Relaxed structures from a DFT study of interstitial H at the coincidence interface of B20 CoSi(001) with O-terminated α-quartz SiO2(0001)

They can include metastable forms and reference structures, such as a clean host or a free molecule. Learned potentials proposed many of the starting structures, and made any amorphous part.

A slab (Co81HO84Si116, net moment 17.8 μB), relaxed in r2SCAN with the first 53 atoms held:
282
Lattice="8.7644 0 0 -4.3822 17.5288 0 0 0 35.24" pbc="T T F"
Si 1.779 1.91 15.223
Si 1.935 6.838 15.227
Si 5.923 9.866 15.174
Si 1.665 12.05 15.224
Si -2.712 14.77 15.237
Si 5.79 0.029 15.268
Si 5.902 5.007 15.296
O 5.599 11.293 15.894
O 2.257 5.487 15.989
O 2.32 0.68 16.086
O -2.026 13.551 16.119
O 5.605 1.396 16.151
O 0.958 2.953 16.174
O -3.425 15.816 16.23
O 1.158 16.252 16.186
O 5.63 6.295 16.271
O 6.083 8.739 16.335
O 1.351 13.187 16.349
O 1.503 8 16.36
O 1.635 10.843 16.373
O 6.093 3.86 16.478
Si -2.283 12.115 17.011
Si 5.41 2.585 17.376
Si 5.689 7.503 17.513
Co 2.191 9.478 17.699
Si 1.246 11.928 17.727
Si 1.324 3.064 17.773
Si 1.353 16.142 17.834
Si -3.097 16.15 17.826
Co 2.169 0.791 17.932
Co 6.529 5.221 17.875
Co 2.159 5.287 17.875
Si 1.224 7.343 17.906
Co -2.199 9.685 18.043
Co 2.145 14.01 18.05
Co 6.538 0.801 18.093
Co -2.212 14.024 18.121
Si -0.047 0.686 18.599
Si -0.047 5.081 18.567
Si -0.059 9.455 18.641
Si 4.325 13.792 18.649
Co 3.506 2.916 18.703
Si 4.292 5.077 18.677
Si 4.324 9.534 18.676
Co -0.844 11.763 18.687
Si 4.316 0.619 18.761
Co 7.871 2.94 18.836
Co -0.959 7.318 18.767
Co 3.523 7.393 18.766
Si -0.055 13.936 18.759
Co 3.342 11.687 18.855
Co -0.933 16.084 18.909
Co 3.48 16.097 18.883
O 3.847 3.493 6.538
O -0.761 5.776 6.505
O 3.69 8.126 6.609
O -0.445 11.115 6.555
O -0.42 16.078 6.574
O 7.142 1.267 6.73
O 3.521 12.849 6.783
O 6.397 2.264 7.749
O 1.089 4.452 7.745
O 1.151 9.534 7.786
O 1.085 14.441 7.925
O 2.406 15.054 7.934
O 2.388 5.029 8.04
Si -0.182 5.534 7.992
Si 3.532 3.786 8.101
Si 3.533 8.798 8.07
O 2.458 10.096 8.081
Si -0.072 10.658 8.056
Si 3.468 13.757 8.113
Si -0.099 15.624 8.086
Si 7.65 1.365 8.267
O 4.855 14.47 8.532
O 0.3 2.002 8.614
O 4.868 9.467 8.674
O 0.431 6.813 8.758
O -1.312 9.95 8.801
O -1.333 14.918 8.845
O 2.894 2.533 8.911
O 4.759 4.419 8.936
O 7.416 4.908 8.921
O 0.47 11.814 9.042
O 0.452 16.806 9.042
O 3.005 7.64 9.072
O 7.363 0.182 9.312
O 2.986 12.824 9.345
Si 6.144 9.567 9.647
Si -2.713 14.602 9.603
Si 1.508 2.205 9.671
Si 6.117 4.528 9.795
Si 1.616 7.203 9.771
Si 1.659 12.23 10.037
Si 1.665 17.113 10.048
O 6.436 8.157 10.388
O -2.512 13.231 10.44
O 1.641 0.851 10.519
O 6.432 3.11 10.526
O 1.104 8.468 10.64
O 1.173 3.421 10.681
O -3.092 15.765 10.657
O 1.902 5.985 10.793
O 5.814 10.661 10.798
O 2.123 15.778 10.828
O 5.872 5.644 10.948
O 2.118 10.943 10.902
O 5.528 0.694 11.11
O 1.068 13.347 11.058
Si -2.836 12.093 11.519
Si -2.985 17.129 11.494
Si 1.473 4.681 11.627
Si 6.087 7.118 11.561
Si 1.507 9.653 11.634
Si 5.979 2.117 11.722
Si 1.545 14.671 11.844
O 4.733 7.599 12.31
O 4.552 12.43 12.31
O 0.102 4.942 12.449
O 0.129 10.049 12.372
O 4.407 17.282 12.363
O 4.731 2.752 12.512
O -1.695 17.083 12.465
O 2.691 4.417 12.65
O -1.657 12.008 12.643
O 0.272 15.276 12.617
O 7.235 1.896 12.722
O -1.485 7.055 12.67
O 2.618 9.186 12.701
O 2.718 14.289 12.893
Si 8.18 0.796 13.449
Si 3.839 8.402 13.371
Si -0.637 11.011 13.388
Si -0.651 16.327 13.415
Si 3.779 3.597 13.49
Si -0.538 6.011 13.468
Si 3.832 13.283 13.467
O 0.698 1.522 14.087
O 0.284 17.456 14.11
O 0.655 6.791 14.223
O 4.751 9.492 14.162
O 0.442 11.906 14.204
O 4.721 4.651 14.303
O 4.941 14.138 14.266
O -1.427 10.051 14.435
O 3.053 2.632 14.539
O 3.242 7.379 14.456
O 3.068 12.245 14.478
O -1.494 15.451 14.475
O 7.267 0.054 14.585
O 7.303 5.21 14.55
Co 1.252 2.036 20.021
Si 6.476 4.249 20.008
Si 2.147 4.277 20.017
Co 5.619 6.394 20.035
Si 2.137 8.648 20.031
Co 1.222 10.75 19.996
Co 5.621 2.051 20.084
Co 1.253 6.404 20.058
Si 6.48 8.627 20.07
Co 5.625 10.806 20.119
Si -2.288 12.989 20.098
Si 2.109 13.036 20.116
Co -3.168 15.18 20.12
Si -2.281 17.413 20.114
Si 2.13 17.413 20.124
Co 1.239 15.189 20.169
Si 3.476 2.074 20.882
Si 7.874 2.07 20.898
Co 4.372 4.194 20.949
Si -0.894 6.44 20.861
Si 3.492 6.449 20.878
Si -0.913 10.831 20.864
Si 3.488 10.823 20.915
Si 3.489 15.205 20.948
Co 0.023 4.19 20.97
Co 0.008 8.585 20.971
Co 4.385 8.582 20.978
Co 0.007 12.946 21
Co 4.361 12.95 21.036
Si -0.917 15.203 20.968
Co 0.011 17.352 21.04
Co 4.373 17.356 21.027
Co 2.165 0.757 22.246
Co 2.18 5.116 22.216
Co 6.566 5.114 22.184
Co -2.21 9.5 22.23
Co 2.179 9.521 22.216
Co 6.571 0.761 22.266
Si 1.311 2.881 22.297
Si 5.669 2.893 22.285
Si 1.309 7.248 22.274
Si 5.694 7.25 22.28
Si 1.29 11.634 22.314
Si 5.701 11.643 22.338
Co -2.221 13.879 22.272
Co 2.192 13.883 22.281
Si -3.094 16.023 22.339
Si 1.296 16.03 22.369
Co 7.791 2.952 23.149
Si -0.074 5.085 23.094
Si 4.314 5.068 23.098
Co -0.942 7.316 23.13
Co 3.454 7.3 23.135
Si 4.329 9.449 23.125
Si -0.091 9.471 23.105
Si -0.078 13.843 23.132
Si -0.071 0.694 23.157
Si 4.266 0.693 23.168
Co 3.433 2.937 23.172
Co -0.932 11.684 23.185
Co 3.418 11.704 23.191
Si 4.322 13.833 23.172
Co -0.973 16.105 23.181
Co 3.424 16.082 23.21
Co 1.239 2.009 24.447
Co 5.598 2.011 24.397
Co 1.249 6.379 24.413
Co 5.636 6.374 24.415
Si 2.155 8.602 24.442
Co 1.281 10.722 24.423
Si 2.121 4.24 24.503
Si 6.51 4.258 24.535
Si 6.525 8.621 24.516
Co 5.637 10.761 24.473
Co 1.292 15.133 24.469
Co -3.16 15.16 24.49
Si -2.24 12.997 24.572
Si 2.138 12.965 24.634
Si -2.285 17.384 24.611
Si 2.094 17.389 24.595
Si -0.934 15.158 25.203
Si 3.478 2.079 25.349
Si 7.869 2.122 25.295
Co -0.013 4.238 25.33
Si 3.528 6.436 25.315
Si -0.87 6.459 25.313
Co 4.401 8.543 25.343
Co -0.002 8.605 25.296
Co -0.038 13.043 25.323
Co 4.385 4.216 25.352
Si 3.516 10.827 25.358
Si -0.79 10.871 25.439
Co 4.407 12.948 25.402
Si 3.518 15.117 25.41
Co 4.316 17.384 25.367
Co -0.039 17.354 25.454
Co 2.244 9.436 26.543
Co 6.473 1 26.61
Co 2.177 5.153 26.59
Co 6.556 5.208 26.618
Si 1.313 7.337 26.62
Co -2.173 9.517 26.62
Co 2.127 0.808 26.705
Co 2.151 13.727 26.845
Co -2.212 13.932 26.774
Co 2.196 16.283 26.792
Si 1.257 2.974 26.879
Co 1.129 11.487 26.863
Si 5.731 11.616 26.939
Si 5.671 7.299 26.95
Si 5.659 3.091 27.108
Co 0.206 15.169 27.096
Co -3.931 16.057 27.337
Si -0.138 0.892 27.439
Si -1.649 16.294 27.388
Si 4.368 0.893 27.499
Co 3.444 3.016 27.483
Co 7.863 3.04 27.469
Si 4.306 5.173 27.53
Co 3.415 7.306 27.49
Co -0.827 7.354 27.499
Si 4.373 9.436 27.525
Si -0.04 9.504 27.529
Co 3.486 11.569 27.497
Si -0.074 5.082 27.608
Si -0.271 13.041 27.61
Si 4.42 13.646 27.63
Si 2.868 15.216 28.614
Si 1.576 6.38 28.749
Si 1.985 10.364 28.739
H 7.775 2.94 28.941

A slab (Co81HO84Si116, net moment 18 μB), relaxed in r2SCAN with the first 53 atoms held:
282
Lattice="8.7644 0 0 -4.3822 17.5288 0 0 0 35.24" pbc="T T F"
Si 1.779 1.91 15.223
Si 1.935 6.838 15.227
Si 5.923 9.866 15.174
Si 1.665 12.05 15.224
Si -2.712 14.77 15.237
Si 5.79 0.029 15.268
Si 5.902 5.007 15.296
O 5.599 11.293 15.894
O 2.257 5.487 15.989
O 2.32 0.68 16.086
O -2.026 13.551 16.119
O 5.605 1.396 16.151
O 0.958 2.953 16.174
O -3.425 15.816 16.23
O 1.158 16.252 16.186
O 5.63 6.295 16.271
O 6.083 8.739 16.335
O 1.351 13.187 16.349
O 1.503 8 16.36
O 1.635 10.843 16.373
O 6.093 3.86 16.478
Si -2.283 12.115 17.011
Si 5.41 2.585 17.376
Si 5.689 7.503 17.513
Co 2.191 9.478 17.699
Si 1.246 11.928 17.727
Si 1.324 3.064 17.773
Si 1.353 16.142 17.834
Si -3.097 16.15 17.826
Co 2.169 0.791 17.932
Co 6.529 5.221 17.875
Co 2.159 5.287 17.875
Si 1.224 7.343 17.906
Co -2.199 9.685 18.043
Co 2.145 14.01 18.05
Co 6.538 0.801 18.093
Co -2.212 14.024 18.121
Si -0.047 0.686 18.599
Si -0.047 5.081 18.567
Si -0.059 9.455 18.641
Si 4.325 13.792 18.649
Co 3.506 2.916 18.703
Si 4.292 5.077 18.677
Si 4.324 9.534 18.676
Co -0.844 11.763 18.687
Si 4.316 0.619 18.761
Co 7.871 2.94 18.836
Co -0.959 7.318 18.767
Co 3.523 7.393 18.766
Si -0.055 13.936 18.759
Co 3.342 11.687 18.855
Co -0.933 16.084 18.909
Co 3.48 16.097 18.883
O 3.844 3.486 6.537
O -0.759 5.766 6.503
O 3.687 8.124 6.611
O -0.452 11.109 6.557
O -0.422 16.076 6.575
O 7.138 1.264 6.73
O 3.516 12.852 6.784
O 6.394 2.262 7.751
O 1.087 4.447 7.754
O 1.147 9.532 7.79
O 1.082 14.441 7.925
O 2.403 15.055 7.936
O 2.388 5.026 8.034
Si -0.184 5.531 7.992
Si 3.531 3.782 8.1
Si 3.53 8.797 8.071
O 2.455 10.095 8.081
Si -0.076 10.657 8.058
Si 3.465 13.758 8.115
Si -0.102 15.623 8.087
Si 7.648 1.361 8.267
O 4.851 14.473 8.536
O 0.297 1.999 8.615
O 4.865 9.466 8.675
O 0.429 6.813 8.754
O -1.314 9.95 8.807
O -1.336 14.916 8.845
O 2.892 2.532 8.914
O 4.759 4.416 8.933
O 7.415 4.907 8.925
O 0.467 11.816 9.039
O 0.447 16.805 9.045
O 3.002 7.639 9.074
O 7.36 0.178 9.312
O 2.983 12.823 9.345
Si 6.141 9.563 9.649
Si -2.715 14.597 9.605
Si 1.507 2.198 9.672
Si 6.115 4.525 9.795
Si 1.613 7.198 9.771
Si 1.656 12.227 10.036
Si 1.662 17.11 10.049
O 6.433 8.151 10.386
O -2.514 13.22 10.432
O 1.641 0.838 10.51
O 6.429 3.106 10.525
O 1.101 8.458 10.646
O 1.171 3.407 10.69
O -3.09 15.752 10.668
O 1.897 5.974 10.784
O 5.809 10.653 10.805
O 2.12 15.773 10.826
O 5.868 5.639 10.949
O 2.115 10.936 10.895
O 5.529 0.69 11.113
O 1.068 13.341 11.062
Si -2.837 12.088 11.518
Si -2.984 17.123 11.494
Si 1.472 4.674 11.626
Si 6.086 7.113 11.56
Si 1.506 9.649 11.633
Si 5.979 2.114 11.723
Si 1.544 14.667 11.844
O 4.734 7.596 12.312
O 4.553 12.43 12.31
O 0.13 10.047 12.374
O 4.408 17.281 12.363
O 4.732 2.749 12.514
O 0.103 4.938 12.452
O -1.693 17.084 12.464
O 2.693 4.416 12.648
O -1.656 12.007 12.641
O 0.272 15.274 12.618
O 7.237 1.895 12.722
O -1.483 7.051 12.667
O 2.621 9.186 12.699
O 2.719 14.289 12.893
Si 8.181 0.795 13.449
Si 3.84 8.402 13.371
Si -0.637 11.011 13.387
Si -0.65 16.327 13.415
Si 3.78 3.596 13.49
Si -0.537 6.009 13.468
Si 3.832 13.282 13.467
O 0.699 1.521 14.087
O 0.284 17.456 14.109
O 0.655 6.791 14.222
O 4.751 9.492 14.162
O 0.442 11.906 14.204
O 4.721 4.652 14.303
O 4.941 14.137 14.267
O -1.427 10.051 14.435
O 3.053 2.633 14.54
O 3.241 7.38 14.456
O 3.068 12.245 14.478
O -1.494 15.452 14.475
O 7.267 0.054 14.585
O 7.304 5.21 14.551
Co 1.252 2.033 20.022
Si 6.476 4.248 20.007
Si 2.148 4.277 20.016
Co 5.619 6.395 20.036
Si 2.136 8.649 20.029
Co 1.221 10.75 19.996
Co 5.623 2.05 20.085
Co 1.253 6.405 20.055
Si 6.48 8.627 20.07
Co 5.624 10.805 20.119
Si -2.29 12.989 20.097
Si 2.109 13.036 20.115
Co -3.167 15.184 20.119
Si -2.28 17.414 20.117
Si 2.131 17.413 20.126
Co 1.239 15.189 20.171
Si 3.478 2.072 20.884
Si 7.877 2.07 20.901
Co 4.374 4.194 20.946
Si -0.893 6.439 20.86
Si 3.491 6.448 20.876
Si -0.916 10.83 20.863
Si 3.487 10.822 20.914
Si 3.491 15.204 20.943
Co 0.024 4.189 20.966
Co 0.007 8.585 20.968
Co 4.383 8.581 20.979
Co 0.009 12.945 21.001
Co 4.356 12.948 21.034
Si -0.917 15.205 20.968
Co 0.011 17.352 21.04
Co 4.374 17.355 21.038
Co 2.178 5.116 22.214
Co 6.567 5.113 22.182
Co -2.214 9.499 22.231
Co 2.178 9.519 22.213
Co 2.163 0.758 22.253
Co 6.576 0.759 22.268
Si 1.31 2.882 22.298
Si 5.671 2.891 22.288
Si 1.308 7.248 22.269
Si 5.693 7.25 22.28
Si 1.285 11.63 22.314
Si 5.698 11.642 22.337
Co -2.216 13.872 22.265
Co 2.193 13.891 22.283
Si -3.087 16.019 22.336
Si 1.294 16.034 22.375
Si -0.073 5.084 23.087
Si 4.313 5.071 23.089
Co -0.943 7.314 23.131
Co 3.45 7.301 23.132
Si 4.327 9.449 23.125
Si -0.096 9.468 23.102
Si -0.08 13.84 23.132
Si -0.07 0.693 23.178
Si 4.273 0.69 23.17
Co 3.442 2.931 23.161
Co 7.792 2.955 23.153
Co -0.938 11.684 23.186
Co 3.417 11.698 23.188
Si 4.32 13.825 23.172
Co -0.97 16.103 23.187
Co 3.423 16.078 23.22
Co 1.234 2.033 24.448
Co 5.606 2.011 24.408
Co 1.244 6.376 24.407
Co 5.636 6.375 24.414
Si 2.151 8.601 24.44
Co 1.273 10.717 24.418
Si 2.122 4.238 24.488
Si 6.513 4.261 24.527
Si 6.52 8.621 24.517
Co 5.63 10.762 24.477
Co -3.159 15.146 24.464
Co 1.283 15.128 24.475
Si -2.248 12.999 24.584
Si 2.131 12.96 24.606
Si -2.306 17.378 24.599
Si 2.112 17.394 24.597
Si -0.955 15.143 25.208
Si 3.48 2.085 25.326
Si 7.881 2.099 25.302
Co -0.006 4.229 25.339
Co 4.379 4.226 25.333
Si 3.523 6.438 25.311
Si -0.873 6.454 25.311
Co 4.395 8.545 25.343
Co -0.008 8.603 25.294
Co -0.045 13.036 25.32
Si 3.505 10.828 25.361
Si -0.802 10.864 25.433
Co 4.399 12.95 25.41
Si 3.551 15.141 25.448
Co -0.026 17.325 25.448
Co 4.305 17.376 25.397
Co 2.233 9.43 26.542
Co 2.173 0.814 26.649
Co 6.487 0.994 26.634
Co 2.17 5.15 26.578
Co 6.559 5.199 26.617
Si 1.304 7.329 26.619
Co -2.186 9.517 26.622
Co 2.143 16.272 26.747
Co 2.124 13.706 26.789
Co -2.251 13.95 26.819
Si 1.247 2.935 26.907
Si 5.663 7.295 26.944
Co 1.11 11.476 26.857
Si 5.631 3.074 26.991
Si 5.708 11.622 26.956
Co 0.175 15.139 27.114
Si -1.689 16.297 27.364
Si -0.134 0.817 27.53
Si 4.369 0.891 27.478
Co 3.438 3.019 27.464
Co 7.837 3.002 27.474
Si 4.305 5.165 27.525
Co -0.838 7.349 27.491
Co 3.41 7.302 27.487
Si 4.361 9.436 27.525
Si -0.055 9.498 27.53
Co 3.46 11.569 27.5
Co 4.75 16.042 27.542
Si -0.072 5.087 27.589
Si -0.327 12.998 27.6
Si 4.351 13.658 27.653
Si 2.601 15.15 28.589
Si 1.597 6.358 28.742
Si 1.969 10.357 28.738
H -4.267 17.322 28.75

A slab (Co81HO84Si116, net moment 14.3 μB), relaxed in r2SCAN with the first 53 atoms held:
282
Lattice="8.7644 0 0 -4.3822 17.5288 0 0 0 35.24" pbc="T T F"
Si 1.779 1.91 15.223
Si 1.935 6.838 15.227
Si 5.923 9.866 15.174
Si 1.665 12.05 15.224
Si -2.712 14.77 15.237
Si 5.79 0.029 15.268
Si 5.902 5.007 15.296
O 5.599 11.293 15.894
O 2.257 5.487 15.989
O 2.32 0.68 16.086
O -2.026 13.551 16.119
O 5.605 1.396 16.151
O 0.958 2.953 16.174
O -3.425 15.816 16.23
O 1.158 16.252 16.186
O 5.63 6.295 16.271
O 6.083 8.739 16.335
O 1.351 13.187 16.349
O 1.503 8 16.36
O 1.635 10.843 16.373
O 6.093 3.86 16.478
Si -2.283 12.115 17.011
Si 5.41 2.585 17.376
Si 5.689 7.503 17.513
Co 2.191 9.478 17.699
Si 1.246 11.928 17.727
Si 1.324 3.064 17.773
Si 1.353 16.142 17.834
Si -3.097 16.15 17.826
Co 2.169 0.791 17.932
Co 6.529 5.221 17.875
Co 2.159 5.287 17.875
Si 1.224 7.343 17.906
Co -2.199 9.685 18.043
Co 2.145 14.01 18.05
Co 6.538 0.801 18.093
Co -2.212 14.024 18.121
Si -0.047 0.686 18.599
Si -0.047 5.081 18.567
Si -0.059 9.455 18.641
Si 4.325 13.792 18.649
Co 3.506 2.916 18.703
Si 4.292 5.077 18.677
Si 4.324 9.534 18.676
Co -0.844 11.763 18.687
Si 4.316 0.619 18.761
Co 7.871 2.94 18.836
Co -0.959 7.318 18.767
Co 3.523 7.393 18.766
Si -0.055 13.936 18.759
Co 3.342 11.687 18.855
Co -0.933 16.084 18.909
Co 3.48 16.097 18.883
O 3.87 3.579 6.498
O -0.647 6.041 6.501
H -0.391 12.338 6.532
O -0.139 15.721 6.511
O 7.164 1.369 6.69
O 3.54 10.47 7.035
O -1.009 11.762 6.99
O 2.355 14.055 7.431
O 4.172 11.73 7.534
O 6.33 2.245 7.75
O 2.277 5.005 7.834
O 0.851 10.048 7.9
Si 3.469 3.81 8.045
Si -0.254 5.61 7.994
O 1.009 13.861 8.01
Si -0.012 15.232 8.027
O 0.964 4.433 8.057
Si 7.593 1.352 8.255
Si -0.516 10.957 8.283
Si 3.476 13.094 8.256
Si 3.192 9.544 8.406
O 2.709 7.983 8.544
O 4.793 14 8.539
O 0.2 1.995 8.719
O -1.755 10.008 8.69
O -1.38 14.65 8.694
O 2.813 2.549 8.826
O 7.322 4.914 8.849
O 0.289 6.911 8.792
O 4.668 4.427 8.939
O 1.855 10.402 8.92
O 0.504 16.423 9.008
O 7.288 0.07 9.173
O 4.439 9.655 9.394
Si -2.743 14.444 9.529
Si 1.616 7.323 9.599
O -0.039 11.825 9.562
O 2.757 12.715 9.629
Si 1.479 2.232 9.681
Si 6.058 4.514 9.757
Si 5.985 9.595 9.852
Si 1.632 17.013 9.988
Si 1.361 12.223 10.295
O 6.376 8.119 10.376
O -3.113 15.782 10.385
O 1.662 0.872 10.527
O 6.387 3.088 10.471
O 2.051 6.033 10.523
O -2.517 13.241 10.589
O 1.24 3.453 10.712
O 1.234 8.478 10.669
O 5.434 0.676 10.933
O 5.848 5.608 10.945
O 2.182 15.808 10.906
O 6.056 10.613 11.088
O 0.876 13.494 11.175
O 1.871 11.089 11.338
Si -2.95 17.057 11.38
Si 1.587 4.809 11.501
Si 5.944 2.05 11.635
Si 6.043 7.081 11.562
Si -2.744 12.1 11.679
Si 1.429 9.614 11.778
Si 1.583 14.715 11.928
O 0.224 5.133 12.336
O 4.677 7.577 12.287
O -1.63 16.911 12.311
O -4.27 17.193 12.344
O 4.609 12.317 12.427
O 4.742 2.703 12.496
O 2.808 4.538 12.539
O -0.015 9.824 12.472
O 7.237 1.747 12.574
O -1.539 7.052 12.681
O 2.568 9.153 12.816
O -1.564 12.082 12.792
O 2.797 14.217 12.856
O 0.455 15.359 12.853
Si 8.2 0.718 13.391
Si 3.787 3.612 13.426
Si -0.528 6.037 13.442
Si 3.836 8.377 13.394
Si -0.621 10.951 13.437
Si -0.639 16.358 13.447
Si 3.865 13.232 13.509
O 0.663 1.473 14.111
O 4.787 9.468 14.136
O 0.533 11.829 14.147
O 4.586 0.019 14.168
O 0.638 6.817 14.245
O 4.732 4.619 14.299
O 4.959 14.136 14.266
O 2.974 2.676 14.444
O 7.236 0.011 14.522
O 7.305 5.194 14.507
O 3.275 7.348 14.492
O -1.394 10.061 14.539
O -1.517 15.493 14.484
O 3.102 12.249 14.556
Co 1.252 2.034 20.023
Si 6.476 4.248 20.008
Si 2.147 4.277 20.018
Co 5.619 6.395 20.035
Si 2.136 8.648 20.029
Co 1.223 10.751 19.995
Co 5.621 2.05 20.086
Co 1.255 6.405 20.055
Si 6.481 8.627 20.069
Co 5.625 10.806 20.118
Si -2.287 12.989 20.098
Si 2.109 13.036 20.115
Co -3.168 15.181 20.12
Si -2.28 17.414 20.116
Si 2.131 17.414 20.125
Co 1.239 15.19 20.169
Si 3.477 2.074 20.885
Si 7.875 2.07 20.901
Co 4.373 4.194 20.947
Si -0.892 6.439 20.859
Si 3.491 6.447 20.877
Si -0.913 10.83 20.863
Si 3.488 10.824 20.915
Si 3.489 15.206 20.947
Co 0.023 4.188 20.967
Co 0.009 8.587 20.969
Co 4.384 8.581 20.978
Co 0.008 12.946 20.999
Co 4.361 12.95 21.036
Si -0.916 15.204 20.968
Co 0.011 17.353 21.042
Co 4.374 17.357 21.031
Co 2.178 5.114 22.218
Co 6.566 5.114 22.182
Co -2.211 9.5 22.23
Co 2.18 9.522 22.214
Co 2.164 0.758 22.251
Co 6.571 0.762 22.27
Si 1.309 2.881 22.302
Si 5.668 2.892 22.29
Si 1.31 7.249 22.268
Si 5.694 7.25 22.278
Si 1.29 11.634 22.313
Si 5.701 11.643 22.337
Co -2.22 13.878 22.27
Co 2.192 13.883 22.28
Si -3.094 16.021 22.341
Si 1.296 16.032 22.37
Si -0.074 5.085 23.086
Si 4.312 5.069 23.092
Co -0.94 7.315 23.128
Co 3.451 7.301 23.131
Si 4.329 9.45 23.123
Si -0.091 9.471 23.101
Si -0.077 13.842 23.131
Si -0.072 0.694 23.165
Si 4.271 0.692 23.172
Co 3.438 2.93 23.17
Co 7.79 2.953 23.154
Co -0.932 11.683 23.183
Co 3.419 11.704 23.19
Si 4.324 13.833 23.172
Co -0.973 16.106 23.182
Co 3.423 16.078 23.206
Co 5.602 2.012 24.413
Co 1.248 6.378 24.406
Co 5.635 6.376 24.412
Si 2.156 8.604 24.438
Co 1.282 10.722 24.421
Co 1.235 2.017 24.457
Si 2.121 4.236 24.495
Si 6.509 4.263 24.527
Si 6.525 8.62 24.512
Co 5.638 10.759 24.471
Co 1.294 15.13 24.469
Co -3.155 15.155 24.49
Si -2.239 12.995 24.571
Si 2.14 12.964 24.635
Si -2.289 17.381 24.614
Si 2.101 17.386 24.602
Si -0.932 15.155 25.202
Si 3.469 2.075 25.344
Si 7.873 2.109 25.301
Co -0.01 4.241 25.331
Co 4.376 4.221 25.341
Si 3.526 6.439 25.311
Si -0.872 6.46 25.309
Co 4.401 8.543 25.34
Co -0.001 8.604 25.291
Co -0.035 13.04 25.322
Si 3.516 10.824 25.358
Si -0.789 10.868 25.437
Co 4.409 12.943 25.4
Si 3.523 15.116 25.408
Co 4.306 17.385 25.366
Co -0.033 17.351 25.455
Co 2.244 9.432 26.542
Co 6.477 1 26.637
Co 2.173 5.157 26.578
Co 6.558 5.204 26.616
Si 1.31 7.335 26.617
Co -2.173 9.514 26.616
Co 2.138 0.795 26.705
Co 2.158 13.722 26.846
Co -2.207 13.922 26.773
Co 2.201 16.277 26.793
Si 1.25 2.964 26.89
Si 5.668 7.298 26.944
Co 1.133 11.484 26.861
Si 5.733 11.61 26.938
Si 5.626 3.084 27.015
Co 0.211 15.16 27.09
Co -3.92 16.029 27.33
Si -0.124 0.848 27.443
Co 7.836 3.015 27.449
Si -1.64 16.284 27.387
Si 4.363 0.894 27.501
Co 3.43 3.018 27.474
Si 4.304 5.169 27.529
Co 3.415 7.303 27.489
Co -0.831 7.356 27.491
Si 4.374 9.432 27.524
Si -0.041 9.504 27.526
Co 3.488 11.563 27.497
Si -0.073 5.095 27.585
Si -0.268 13.034 27.609
Si 4.428 13.633 27.632
Si 2.878 15.206 28.612
Si 1.584 6.372 28.744
Si 1.987 10.357 28.739
